Relaxed structures from a DFT study of Sc on Si's site at the antiphase boundary on (110) in SiC (F-43m)

They can include metastable forms and reference structures, such as a clean host or a free molecule. Learned potentials proposed many of the starting structures, and made any amorphous part.

A guest at one site (C176ScSi175, charge -1), relaxed in r2SCAN:
352
Lattice="6.1609 -8.7129 0 6.1609 8.7129 0 0 0 34.0665" pbc="T T T"
Si 4.622 -6.318 0.673
Si 7.702 -6.315 0.669
C 6.161 -5.227 0.672
Si 1.541 -1.961 0.672
Si 4.62 -1.962 0.669
Si 7.702 -1.963 0.674
Si 10.784 -1.962 0.669
C 3.08 -0.87 0.671
C 6.161 -0.873 0.672
C 9.242 -0.873 0.672
Si 4.62 2.395 0.673
Si 7.702 2.395 0.671
C 3.081 3.486 0.672
C 6.162 3.484 0.672
C 9.242 3.484 0.672
C 6.162 7.843 0.671
Si 6.169 -8.484 2.222
Si 3.081 -4.136 2.222
Si 6.16 -4.14 2.227
Si 9.243 -4.14 2.227
C 4.622 -3.051 2.192
C 7.702 -3.051 2.202
Si 3.074 0.228 2.222
Si 6.16 0.222 2.221
Si 9.243 0.222 2.221
C 1.541 1.323 2.19
C 4.621 1.31 2.2
C 7.702 1.308 2.198
C 10.782 1.31 2.2
Si 6.161 4.576 2.222
C 4.62 5.662 2.192
C 7.702 5.663 2.199
Si 4.623 -6.316 3.744
Si 7.701 -1.959 3.738
Si 1.541 -1.949 3.734
Si 4.607 -1.944 3.717
Si 10.796 -1.944 3.717
Si 4.619 2.397 3.744
Si 7.702 2.395 3.739
Si 7.702 -6.327 3.765
C 6.156 -5.225 3.779
C 3.083 -0.868 3.756
C 6.16 -0.872 3.764
C 9.243 -0.872 3.764
C 3.086 3.488 3.779
C 6.163 3.482 3.769
C 9.24 3.482 3.769
C 6.159 7.845 3.756
C 4.594 -3.017 5.214
C 7.701 -3.05 5.249
C 1.541 1.239 5.196
C 7.702 1.295 5.245
C 4.648 5.696 5.214
C 7.701 5.664 5.244
Si 6.179 -8.484 5.331
Si 3.076 -4.131 5.324
Si 6.12 -4.096 5.326
Si 9.283 -4.096 5.326
Si 3.063 0.228 5.331
Si 6.157 0.22 5.323
Si 9.246 0.22 5.323
C 4.622 1.304 5.252
C 10.781 1.304 5.252
Si 6.166 4.582 5.324
Si 4.593 -6.309 6.771
Si 1.54 -1.98 6.777
Si 4.621 -1.984 6.768
Si 7.701 -1.974 6.771
Si 10.782 -1.984 6.767
Si 4.648 2.404 6.771
Si 7.701 2.369 6.774
Sc 7.702 -6.144 6.88
C 5.919 -5.05 6.898
C 3.087 -0.902 6.916
C 6.16 -0.886 6.902
C 9.243 -0.886 6.902
C 6.2 3.462 6.903
C 9.202 3.462 6.903
C 3.323 3.664 6.898
C 6.155 7.811 6.916
C 6.168 -4.557 8.41
C 3.109 -0.259 8.417
C 6.157 -0.206 8.394
C 9.245 -0.207 8.394
C 6.159 4.146 8.386
C 9.243 4.146 8.386
C 3.073 4.155 8.41
C 6.133 8.454 8.417
Si 4.633 -3.477 8.518
Si 7.701 -3.452 8.529
Si 4.608 0.885 8.514
Si 7.701 0.881 8.519
Si 10.793 0.885 8.514
Si 4.608 5.236 8.518
Si 7.701 5.242 8.521
Si 1.54 0.786 8.613
Si 6.168 -5.682 9.977
Si 3.088 -1.33 9.982
Si 6.153 -1.313 9.972
Si 9.248 -1.314 9.972
C 4.618 1.96 10.049
C 7.701 1.964 10.048
C 10.783 1.96 10.049
Si 3.072 3.031 9.977
Si 6.158 3.044 9.967
Si 9.244 3.044 9.967
Si 6.153 7.383 9.982
C 4.622 -2.406 10.063
C 7.701 -2.388 10.059
C 1.54 1.951 10.103
C 4.619 6.307 10.063
C 7.701 6.312 10.057
C 6.165 -4.58 11.535
C 3.082 -0.224 11.538
C 6.16 -0.216 11.53
C 9.242 -0.216 11.53
C 3.076 4.133 11.535
C 6.159 4.135 11.53
C 9.242 4.135 11.531
C 6.158 8.489 11.538
Si 4.625 -3.494 11.564
Si 7.701 -3.49 11.562
Si 1.54 0.861 11.585
Si 4.617 0.868 11.56
Si 7.701 0.87 11.558
Si 10.784 0.868 11.56
Si 4.615 5.219 11.564
Si 7.701 5.222 11.562
Si 6.165 -5.671 13.083
C 4.622 -2.401 13.103
C 7.701 -2.398 13.1
Si 3.082 -1.314 13.081
Si 6.16 -1.31 13.077
Si 9.241 -1.31 13.077
C 1.54 1.952 13.123
C 4.619 1.958 13.1
C 7.701 1.958 13.099
C 10.782 1.958 13.1
Si 3.076 3.042 13.083
Si 6.159 3.045 13.077
Si 9.242 3.045 13.077
C 4.618 6.312 13.103
C 7.701 6.312 13.101
Si 6.158 7.399 13.081
C 6.161 -4.575 14.63
Si 4.622 -3.486 14.631
Si 7.701 -3.485 14.63
C 3.081 -0.221 14.632
C 6.16 -0.218 14.627
C 9.241 -0.218 14.627
Si 1.54 0.868 14.642
Si 4.619 0.87 14.629
Si 7.701 0.871 14.628
Si 10.782 0.87 14.629
C 3.079 4.138 14.63
C 6.16 4.137 14.627
C 9.241 4.137 14.627
Si 4.619 5.227 14.631
Si 7.701 5.227 14.63
C 6.16 8.492 14.632
Si 6.161 -5.664 16.169
C 4.621 -2.397 16.173
C 7.701 -2.395 16.171
Si 3.08 -1.308 16.169
Si 6.16 -1.307 16.167
Si 9.241 -1.307 16.166
C 1.54 1.959 16.18
C 4.62 1.96 16.171
C 7.701 1.961 16.17
C 10.782 1.96 16.171
Si 3.079 3.049 16.169
Si 6.16 3.049 16.166
Si 9.241 3.049 16.166
C 4.62 6.316 16.173
C 7.701 6.316 16.172
Si 6.16 7.405 16.169
C 6.161 -4.572 17.716
Si 4.621 -3.482 17.706
Si 7.701 -3.482 17.705
C 3.08 -0.216 17.717
C 6.16 -0.215 17.714
C 9.241 -0.215 17.714
Si 1.54 0.874 17.71
Si 4.62 0.874 17.705
Si 7.701 0.875 17.704
Si 10.781 0.874 17.705
C 3.08 4.141 17.716
C 6.16 4.141 17.715
C 9.241 4.141 17.715
Si 4.62 5.231 17.705
Si 7.701 5.23 17.705
C 6.16 8.497 17.717
C 4.62 -2.393 19.242
C 7.701 -2.392 19.242
C 1.54 1.964 19.245
C 4.62 1.964 19.242
C 7.701 1.964 19.241
C 10.781 1.964 19.242
C 4.62 6.32 19.242
C 7.701 6.32 19.242
Si 6.161 -5.661 19.257
Si 3.08 -1.305 19.257
Si 6.16 -1.304 19.255
Si 9.241 -1.304 19.255
Si 3.08 3.052 19.257
Si 6.16 3.052 19.255
Si 9.241 3.052 19.255
Si 6.16 7.408 19.257
C 6.161 -4.566 20.81
Si 4.62 -3.479 20.773
Si 7.701 -3.479 20.773
C 3.08 -0.21 20.811
C 6.16 -0.21 20.81
C 9.241 -0.21 20.81
Si 1.54 0.877 20.775
Si 4.62 0.877 20.773
Si 7.701 0.877 20.772
Si 10.781 0.877 20.773
C 3.08 4.147 20.81
C 6.16 4.147 20.81
C 9.241 4.147 20.81
Si 4.62 5.234 20.773
Si 7.701 5.234 20.773
C 6.161 8.503 20.811
C 4.62 -2.386 22.287
C 7.701 -2.386 22.287
C 1.54 1.97 22.288
C 4.62 1.97 22.287
C 7.701 1.97 22.286
C 10.781 1.97 22.287
C 4.62 6.327 22.287
C 7.701 6.326 22.287
Si 6.161 -5.661 22.361
Si 3.08 -1.304 22.361
Si 6.161 -1.304 22.36
Si 9.241 -1.304 22.36
Si 3.08 3.052 22.361
Si 6.161 3.052 22.36
Si 9.241 3.052 22.36
Si 6.161 7.409 22.361
Si 4.62 -3.465 23.811
Si 7.701 -3.465 23.811
Si 1.54 0.891 23.812
Si 4.62 0.891 23.811
Si 7.701 0.891 23.811
Si 10.781 0.891 23.811
Si 4.62 5.248 23.811
Si 7.701 5.247 23.811
C 6.161 -4.559 23.941
C 3.08 -0.203 23.941
C 6.161 -0.203 23.94
C 9.241 -0.203 23.94
C 3.08 4.154 23.941
C 6.161 4.154 23.94
C 9.241 4.154 23.94
C 6.161 8.51 23.941
C 6.161 -5.245 25.427
C 3.081 -0.889 25.427
C 6.161 -0.889 25.427
C 9.241 -0.888 25.427
C 3.08 3.468 25.427
C 6.161 3.468 25.427
C 9.241 3.468 25.427
C 6.161 7.824 25.427
Si 4.621 -6.339 25.558
Si 7.701 -6.339 25.558
Si 1.54 -1.982 25.558
Si 4.621 -1.982 25.557
Si 7.701 -1.982 25.558
Si 10.782 -1.982 25.557
Si 4.621 2.374 25.558
Si 7.701 2.374 25.557
Si 6.161 -8.5 27.008
Si 3.081 -4.144 27.008
Si 6.161 -4.143 27.008
Si 9.242 -4.143 27.008
Si 3.081 0.213 27.008
Si 6.161 0.213 27.008
Si 9.242 0.213 27.008
Si 6.161 4.569 27.008
C 4.621 -3.061 27.08
C 7.701 -3.061 27.081
C 1.54 1.295 27.08
C 4.621 1.295 27.081
C 7.701 1.295 27.081
C 10.782 1.295 27.081
C 4.621 5.651 27.08
C 7.701 5.651 27.081
Si 4.621 -6.325 28.596
Si 7.702 -6.325 28.595
C 6.161 -5.238 28.557
Si 1.541 -1.969 28.596
Si 4.621 -1.969 28.595
Si 7.701 -1.969 28.596
Si 10.782 -1.969 28.595
C 3.081 -0.881 28.557
C 6.161 -0.882 28.557
C 9.242 -0.882 28.557
Si 4.621 2.388 28.596
Si 7.702 2.388 28.596
C 3.081 3.475 28.557
C 6.161 3.475 28.557
C 9.242 3.475 28.557
C 6.161 7.831 28.557
Si 6.162 -8.499 30.112
Si 3.081 -4.143 30.113
Si 6.161 -4.143 30.113
Si 9.242 -4.143 30.113
C 4.621 -3.055 30.125
C 7.702 -3.055 30.126
Si 3.081 0.214 30.113
Si 6.161 0.213 30.113
Si 9.242 0.213 30.113
C 1.541 1.302 30.124
C 4.621 1.301 30.126
C 7.702 1.301 30.125
C 10.782 1.301 30.126
Si 6.161 4.57 30.113
C 4.621 5.658 30.125
C 7.702 5.658 30.125
Si 4.621 -6.322 31.664
Si 7.702 -6.322 31.662
C 6.161 -5.232 31.652
Si 1.541 -1.965 31.663
Si 4.621 -1.965 31.662
Si 7.702 -1.965 31.664
Si 10.783 -1.965 31.662
C 3.081 -0.876 31.651
C 6.161 -0.876 31.652
C 9.242 -0.876 31.652
Si 4.621 2.391 31.664
Si 7.702 2.391 31.664
C 3.081 3.481 31.652
C 6.162 3.48 31.652
C 9.242 3.48 31.652
C 6.162 7.837 31.651
Si 6.163 -8.496 33.201
Si 3.081 -4.14 33.201
Si 6.161 -4.14 33.202
Si 9.243 -4.14 33.202
C 4.62 -3.051 33.193
C 7.702 -3.051 33.196
Si 3.08 0.217 33.201
Si 6.161 0.216 33.201
Si 9.242 0.216 33.201
C 1.541 1.306 33.192
C 4.621 1.305 33.196
C 7.702 1.304 33.195
C 10.782 1.305 33.196
Si 6.162 4.573 33.201
C 4.622 5.662 33.193
C 7.702 5.661 33.195

A guest at one site (C176ScSi175, charge -1), relaxed in r2SCAN:
352
Lattice="6.1609 -8.7129 0 6.1609 8.7129 0 0 0 34.0665" pbc="T T T"
C 6.161 7.843 0.627
Si 4.622 -6.327 0.664
Si 7.7 -6.327 0.664
C 6.161 -5.235 0.667
Si 1.536 -1.963 0.657
Si 4.619 -1.965 0.668
Si 7.702 -1.965 0.668
Si 10.786 -1.963 0.657
C 3.08 -0.875 0.667
C 6.161 -0.876 0.67
C 9.241 -0.875 0.667
Si 4.619 2.389 0.667
Si 7.702 2.389 0.667
C 3.076 3.474 0.66
C 6.161 3.476 0.664
C 9.245 3.474 0.66
Si 6.161 -8.509 2.197
Si 3.077 -4.14 2.203
Si 6.161 -4.143 2.219
Si 9.244 -4.14 2.203
C 4.621 -3.054 2.194
C 7.7 -3.054 2.194
Si 3.076 0.217 2.221
Si 6.161 0.216 2.222
Si 9.245 0.217 2.221
C 1.541 1.306 2.193
C 4.621 1.304 2.199
C 7.701 1.304 2.199
C 10.781 1.306 2.193
Si 6.161 4.576 2.209
C 4.609 5.646 2.171
C 7.712 5.646 2.171
C 6.161 7.747 3.608
Si 4.604 -6.308 3.735
Si 7.718 -6.308 3.735
Si 1.531 -1.971 3.705
Si 4.616 -1.966 3.735
Si 7.705 -1.966 3.735
Si 10.791 -1.971 3.705
Si 4.624 2.401 3.735
Si 7.698 2.401 3.735
C 6.161 -5.231 3.766
C 3.081 -0.879 3.767
C 6.161 -0.883 3.77
C 9.241 -0.879 3.767
C 3.095 3.505 3.751
C 6.161 3.49 3.765
C 9.226 3.505 3.751
C 4.647 1.303 5.247
C 7.675 1.303 5.247
C 1.685 1.402 5.241
C 10.636 1.402 5.241
Si 3.072 -4.133 5.329
Si 6.161 -4.144 5.324
Si 9.249 -4.133 5.329
C 4.619 -3.058 5.251
C 7.703 -3.058 5.251
Si 3.097 0.244 5.317
Si 6.161 0.218 5.323
Si 9.224 0.244 5.317
Si 6.161 4.584 5.324
C 4.629 5.669 5.25
C 7.693 5.669 5.25
Sc 6.161 -8.574 5.435
Si 4.6 -6.327 6.768
Si 7.722 -6.327 6.768
Si 1.577 -2.021 6.822
Si 4.615 -1.98 6.777
Si 7.706 -1.98 6.777
Si 10.745 -2.021 6.822
Si 4.623 2.38 6.775
Si 7.698 2.38 6.775
C 6.161 -5.246 6.906
C 3.082 -0.872 6.903
C 6.161 -0.893 6.911
C 9.239 -0.872 6.903
C 3.087 3.482 6.939
C 6.161 3.474 6.909
C 9.235 3.482 6.939
C 6.161 7.585 7.21
C 6.161 -4.562 8.397
C 3.08 -0.202 8.4
C 6.161 -0.204 8.399
C 9.242 -0.202 8.4
C 3.07 4.131 8.435
C 9.252 4.131 8.435
C 6.161 4.168 8.392
Si 4.617 -3.472 8.529
Si 7.705 -3.472 8.529
Si 1.53 0.886 8.531
Si 4.619 0.892 8.522
Si 7.702 0.891 8.522
Si 10.791 0.886 8.531
Si 4.591 5.229 8.543
Si 7.731 5.229 8.543
C 6.161 8.486 8.499
Si 6.161 -5.667 9.976
Si 3.078 -1.306 9.975
Si 6.161 -1.305 9.975
Si 9.243 -1.306 9.975
Si 3.072 3.038 9.988
Si 9.249 3.038 9.988
Si 6.161 3.057 9.972
Si 6.161 7.409 10.038
C 4.621 -2.386 10.057
C 7.7 -2.386 10.057
C 1.535 1.96 10.068
C 4.623 1.969 10.056
C 7.699 1.969 10.056
C 10.787 1.96 10.068
C 4.622 6.327 10.066
C 7.699 6.327 10.066
C 6.161 -4.566 11.535
C 3.081 -0.209 11.536
C 6.161 -0.21 11.535
C 9.241 -0.209 11.536
C 3.079 4.145 11.54
C 6.161 4.146 11.536
C 9.242 4.145 11.54
Si 4.621 -3.479 11.565
Si 7.701 -3.479 11.565
Si 1.537 0.873 11.577
Si 4.621 0.878 11.564
Si 7.7 0.878 11.564
Si 10.785 0.873 11.577
Si 4.619 5.232 11.569
Si 7.702 5.232 11.569
C 6.161 8.499 11.584
Si 6.161 -5.658 13.083
C 4.621 -2.39 13.104
C 7.701 -2.39 13.104
Si 3.08 -1.302 13.083
Si 6.161 -1.302 13.081
Si 9.241 -1.302 13.083
C 1.54 1.968 13.11
C 4.62 1.967 13.104
C 7.701 1.967 13.104
C 10.781 1.968 13.11
Si 3.079 3.055 13.086
Si 6.161 3.054 13.082
Si 9.242 3.055 13.086
C 4.619 6.321 13.11
C 7.702 6.321 13.11
Si 6.161 7.408 13.107
C 6.161 -4.566 14.631
Si 4.621 -3.477 14.633
Si 7.701 -3.477 14.633
C 3.08 -0.21 14.631
C 6.161 -0.21 14.63
C 9.241 -0.21 14.631
Si 1.54 0.88 14.638
Si 4.62 0.88 14.633
Si 7.701 0.88 14.633
Si 10.782 0.88 14.638
C 3.08 4.146 14.634
C 6.161 4.146 14.631
C 9.242 4.146 14.634
Si 4.619 5.234 14.637
Si 7.702 5.234 14.637
C 6.161 8.502 14.647
Si 6.161 -5.655 16.171
C 4.621 -2.388 16.174
C 7.701 -2.388 16.174
Si 3.08 -1.299 16.171
Si 6.161 -1.299 16.169
Si 9.241 -1.299 16.171
C 1.54 1.969 16.177
C 4.62 1.968 16.174
C 7.701 1.968 16.174
C 10.782 1.969 16.177
Si 3.08 3.057 16.172
Si 6.161 3.057 16.17
Si 9.242 3.057 16.172
C 4.62 6.324 16.177
C 7.701 6.324 16.177
Si 6.161 7.413 16.179
C 6.161 -4.564 17.717
Si 4.62 -3.475 17.707
Si 7.701 -3.475 17.707
C 3.08 -0.208 17.717
C 6.161 -0.208 17.716
C 9.241 -0.208 17.717
Si 1.54 0.881 17.709
Si 4.62 0.881 17.707
Si 7.701 0.881 17.707
Si 10.782 0.881 17.709
C 3.08 4.148 17.718
C 6.161 4.148 17.717
C 9.241 4.148 17.718
Si 4.62 5.237 17.709
Si 7.701 5.237 17.709
C 6.161 8.505 17.723
C 4.62 -2.386 19.242
C 7.701 -2.386 19.242
C 1.54 1.97 19.244
C 4.62 1.97 19.242
C 7.701 1.97 19.242
C 10.781 1.97 19.244
C 4.621 6.326 19.244
C 7.701 6.326 19.244
Si 6.161 -5.655 19.258
Si 3.08 -1.299 19.257
Si 6.161 -1.299 19.257
Si 9.241 -1.299 19.257
Si 3.08 3.058 19.258
Si 6.161 3.057 19.257
Si 9.241 3.058 19.258
Si 6.161 7.414 19.26
C 6.161 -4.561 20.81
Si 4.62 -3.474 20.773
Si 7.701 -3.474 20.773
C 3.08 -0.205 20.81
C 6.161 -0.205 20.81
C 9.241 -0.205 20.81
Si 1.54 0.882 20.774
Si 4.62 0.882 20.773
Si 7.701 0.882 20.773
Si 10.782 0.882 20.774
C 3.08 4.151 20.81
C 6.161 4.151 20.81
C 9.241 4.151 20.81
Si 4.62 5.238 20.774
Si 7.701 5.238 20.774
C 6.161 8.508 20.812
C 4.62 -2.382 22.286
C 7.701 -2.382 22.286
C 1.54 1.974 22.286
C 4.62 1.974 22.286
C 7.701 1.974 22.286
C 10.781 1.974 22.286
C 4.621 6.33 22.286
C 7.701 6.33 22.286
Si 6.161 -5.657 22.36
Si 3.08 -1.301 22.36
Si 6.161 -1.301 22.36
Si 9.241 -1.301 22.36
Si 3.08 3.056 22.36
Si 6.161 3.056 22.36
Si 9.241 3.056 22.36
Si 6.161 7.412 22.361
Si 4.62 -3.463 23.81
Si 7.701 -3.463 23.81
Si 1.54 0.893 23.81
Si 4.62 0.893 23.81
Si 7.701 0.893 23.81
Si 10.782 0.893 23.81
Si 4.621 5.25 23.81
Si 7.701 5.25 23.81
C 6.161 -4.557 23.938
C 3.08 -0.201 23.938
C 6.161 -0.201 23.939
C 9.241 -0.201 23.938
C 3.08 4.156 23.938
C 6.161 4.156 23.938
C 9.241 4.156 23.938
C 6.161 8.512 23.938
C 6.161 -5.244 25.424
C 3.08 -0.888 25.423
C 6.161 -0.888 25.424
C 9.241 -0.888 25.423
C 3.08 3.468 25.423
C 6.161 3.468 25.423
C 9.241 3.468 25.423
C 6.161 7.825 25.422
Si 4.621 -6.337 25.555
Si 7.701 -6.337 25.555
Si 1.54 -1.981 25.555
Si 4.62 -1.981 25.556
Si 7.701 -1.981 25.556
Si 10.781 -1.981 25.555
Si 4.62 2.375 25.556
Si 7.701 2.375 25.556
Si 6.161 -8.5 27.002
Si 3.08 -4.144 27.005
Si 6.161 -4.144 27.006
Si 9.241 -4.144 27.005
Si 3.08 0.212 27.005
Si 6.161 0.212 27.006
Si 9.241 0.212 27.005
Si 6.161 4.568 27.005
C 4.62 -3.062 27.077
C 7.701 -3.062 27.077
C 1.54 1.294 27.075
C 4.62 1.294 27.077
C 7.701 1.294 27.077
C 10.781 1.294 27.075
C 4.62 5.65 27.075
C 7.701 5.65 27.075
C 6.161 7.829 28.546
Si 4.62 -6.326 28.591
Si 7.701 -6.326 28.591
C 6.161 -5.239 28.552
Si 1.54 -1.97 28.59
Si 4.62 -1.97 28.593
Si 7.701 -1.97 28.593
Si 10.782 -1.97 28.59
C 3.08 -0.883 28.552
C 6.161 -0.883 28.553
C 9.241 -0.883 28.552
Si 4.62 2.386 28.592
Si 7.701 2.386 28.592
C 3.08 3.473 28.551
C 6.161 3.472 28.552
C 9.241 3.473 28.551
Si 6.161 -8.502 30.101
Si 3.08 -4.146 30.107
Si 6.161 -4.145 30.109
Si 9.241 -4.146 30.107
C 4.62 -3.058 30.121
C 7.701 -3.058 30.121
Si 3.08 0.211 30.109
Si 6.161 0.21 30.11
Si 9.242 0.211 30.109
C 1.54 1.299 30.117
C 4.62 1.298 30.12
C 7.701 1.298 30.12
C 10.782 1.299 30.117
Si 6.161 4.566 30.107
C 4.62 5.654 30.116
C 7.701 5.654 30.116
C 6.161 -5.235 31.646
C 3.08 -0.88 31.646
C 6.161 -0.88 31.648
C 9.242 -0.88 31.646
C 3.08 3.477 31.644
C 6.161 3.476 31.645
C 9.241 3.477 31.644
C 6.161 7.832 31.63
Si 4.62 -6.325 31.657
Si 7.701 -6.325 31.657
Si 1.539 -1.97 31.654
Si 4.62 -1.969 31.66
Si 7.701 -1.969 31.66
Si 10.782 -1.97 31.654
Si 4.62 2.387 31.659
Si 7.701 2.387 31.659
Si 6.161 -8.501 33.176
Si 3.08 -4.146 33.194
Si 6.161 -4.145 33.198
Si 9.241 -4.146 33.194
C 4.62 -3.056 33.191
C 7.701 -3.056 33.191
Si 3.079 0.212 33.196
Si 6.161 0.212 33.198
Si 9.243 0.212 33.196
C 1.539 1.301 33.183
C 4.62 1.3 33.19
C 7.701 1.3 33.19
C 10.782 1.301 33.183
Si 6.161 4.568 33.194
C 4.62 5.655 33.183
C 7.701 5.655 33.183
